Relaxed structures: P4/mmm PdHg(101) on Fm-3m Cu(110)

5 cells of PdHg(101) on 8 of Cu(110), with [1-2-1] along [1-1-4]; the film is strained by +1.0% and −2.9% in the plane and +1.1% along its normal. The learned potential PET-MAD placed the film on the substrate, for up to three pairs of terminations. DFT then relaxed up to 6 Å on each side of the interface, with the rest of the substrate held and the rest of the film rigid, and the same atoms of each slab alone.

The interface (80 Cu, 25 Hg and 25 Pd atoms), relaxed in r2SCAN+rVV10:
130
Lattice="2.5239 7.1388 0 -10.0957 0 0 0 0 36" pbc="T T F"
Cu -8.83 1.783 6.54
Cu -6.306 1.783 6.54
Cu -3.782 1.783 6.54
Cu -1.258 1.783 6.54
Cu -6.306 5.352 6.54
Cu -3.782 5.352 6.54
Cu -1.258 5.352 6.54
Cu 1.266 5.352 6.54
Cu -7.568 3.568 7.675
Cu -5.044 3.568 7.675
Cu -2.52 3.568 7.675
Cu 0.004 3.568 7.675
Cu -7.568 7.137 7.675
Cu -5.044 7.137 7.675
Cu -2.52 7.137 7.675
Cu 0.004 7.137 7.675
Cu -8.829 1.785 8.972
Cu -6.305 1.785 8.972
Cu -3.781 1.785 8.972
Cu -1.257 1.785 8.972
Cu -6.305 5.354 8.972
Cu -3.781 5.354 8.972
Cu -1.257 5.354 8.972
Cu 1.267 5.354 8.972
Cu -10.094 0 10.207
Cu -7.57 0 10.207
Cu -5.047 0 10.207
Cu -2.523 0 10.207
Cu -7.57 3.569 10.207
Cu -5.046 3.569 10.207
Cu -2.523 3.569 10.207
Cu 0.001 3.569 10.207
Cu -8.834 1.785 11.445
Cu -6.31 1.785 11.445
Cu -3.786 1.785 11.445
Cu -1.262 1.785 11.445
Cu -6.31 5.354 11.445
Cu -3.786 5.354 11.445
Cu -1.262 5.354 11.445
Cu 1.262 5.354 11.445
Cu -7.579 0.003 12.713
Cu -0.004 0.001 12.73
Cu -7.576 3.57 12.724
Cu -5.05 3.57 12.707
Cu -2.518 3.567 12.717
Cu 0 3.573 12.737
Cu -2.519 7.138 12.709
Cu 0.001 7.136 12.734
Cu -8.841 1.789 13.991
Cu -6.316 1.783 13.965
Cu -3.779 1.784 13.97
Cu -1.262 1.78 14.001
Cu -6.32 5.356 13.969
Cu -3.785 5.357 13.963
Cu -1.256 5.352 13.989
Cu 1.258 5.354 14.01
Cu -5.035 0.003 15.202
Cu -5.058 3.571 15.191
Cu -2.522 3.573 15.231
Cu -5.052 7.137 15.222
Cu -2.514 0.001 15.284
Cu -0.003 0.002 15.263
Cu -7.589 3.566 15.252
Cu -0.006 3.563 15.285
Cu -8.829 1.756 16.541
Cu -6.313 1.786 16.483
Cu -3.784 1.79 16.492
Cu -6.343 5.345 16.491
Cu -3.776 5.362 16.464
Cu -1.233 5.369 16.535
Cu -1.267 1.801 16.558
Cu 1.25 5.346 16.585
Cu -5.146 0.008 17.615
Cu -4.969 3.601 17.589
Cu -7.464 3.504 17.729
Cu -2.472 3.613 17.682
Cu -5.1 7.082 17.675
Cu 2.425 7.121 17.727
Cu -2.625 0.089 17.793
Cu 0.12 3.54 17.769
Pd -3.731 5.326 19.247
Hg 0.135 1.683 19.727
Hg -6.438 5.886 19.725
Pd -2.601 2.267 19.793
Hg -1.03 4.614 19.82
Pd -7.185 1.056 19.865
Hg -4.437 0.253 19.998
Hg -5.432 3.11 19.98
Pd -8.335 3.873 20.013
Pd 0.97 6.627 19.975
Hg -3.407 3.764 22.124
Hg -4.405 6.55 22.117
Pd -9.691 0.151 22.216
Pd -0.618 3.022 22.215
Hg -2.398 0.905 22.251
Pd -5.176 1.604 22.338
Hg -7.97 2.284 22.261
Pd -6.205 4.473 22.287
Hg 1.108 5.174 22.318
Pd -1.617 5.867 22.316
Hg -5.076 0.026 24.626
Pd -7.852 0.74 24.626
Hg -0.533 1.453 24.626
Pd -3.309 2.167 24.626
Hg -6.085 2.881 24.626
Pd 1.234 3.595 24.626
Hg -1.542 4.309 24.626
Pd -4.319 5.023 24.626
Hg -7.095 5.737 24.626
Pd 0.225 6.451 24.626
Hg -3.2 0.59 26.973
Pd -6.005 1.305 26.994
Hg -8.753 2.018 26.973
Pd -1.462 2.733 26.994
Hg -4.21 3.446 26.973
Pd -7.014 4.161 26.994
Hg 0.334 4.874 26.973
Pd -2.471 5.589 26.994
Hg -5.219 6.301 26.973
Pd 2.072 7.016 26.994
Pd -8.66 0.449 29.254
Pd -4.117 1.877 29.254
Pd 0.426 3.305 29.254
Pd -5.126 4.733 29.254
Pd -0.583 6.16 29.254
Hg -1.316 1.163 29.552
Hg -6.869 2.591 29.552
Hg -2.326 4.019 29.552
Hg -7.878 5.447 29.552
Hg -3.335 6.874 29.552

The strained slab of P4/mmm PdHg(101) alone (25 Hg and 25 Pd atoms), relaxed in r2SCAN+rVV10:
50
Lattice="2.5239 7.1388 0 -10.0957 0 0 0 0 23.04" pbc="T T F"
Hg -4.225 0.33 6.6
Hg 0.318 1.758 6.601
Hg -5.235 3.185 6.601
Hg -0.691 4.613 6.601
Hg -6.244 6.041 6.601
Pd -6.982 1.043 6.91
Pd -2.439 2.471 6.91
Pd -7.991 3.899 6.91
Pd -3.448 5.327 6.91
Pd 1.095 6.755 6.91
Pd -9.667 0.171 9.144
Pd -5.124 1.598 9.144
Pd -0.581 3.026 9.144
Pd -6.134 4.454 9.144
Pd -1.591 5.882 9.144
Hg -2.373 0.886 9.17
Hg -7.926 2.313 9.17
Hg -3.382 3.741 9.17
Hg 1.161 5.169 9.17
Hg -4.392 6.597 9.17
Hg -5.003 0.04 11.521
Pd -7.779 0.754 11.521
Hg -0.46 1.468 11.521
Pd -3.236 2.182 11.521
Hg -6.012 2.896 11.521
Pd -8.788 3.61 11.521
Hg -1.469 4.324 11.521
Pd -4.245 5.037 11.521
Hg -7.022 5.751 11.521
Pd 0.298 6.465 11.521
Hg -3.127 0.605 13.868
Pd -5.931 1.32 13.888
Hg -8.68 2.033 13.868
Pd -1.388 2.748 13.888
Hg -4.136 3.461 13.868
Pd -6.941 4.176 13.888
Hg 0.407 4.888 13.868
Pd -2.398 5.603 13.888
Hg -5.146 6.316 13.868
Pd 2.145 7.031 13.888
Pd -8.587 0.464 16.149
Pd -4.043 1.892 16.149
Pd 0.5 3.32 16.149
Pd -5.053 4.747 16.149
Pd -0.51 6.175 16.149
Hg -1.243 1.178 16.446
Hg -6.796 2.606 16.446
Hg -2.253 4.034 16.446
Hg -7.805 5.461 16.446
Hg -3.262 6.889 16.446
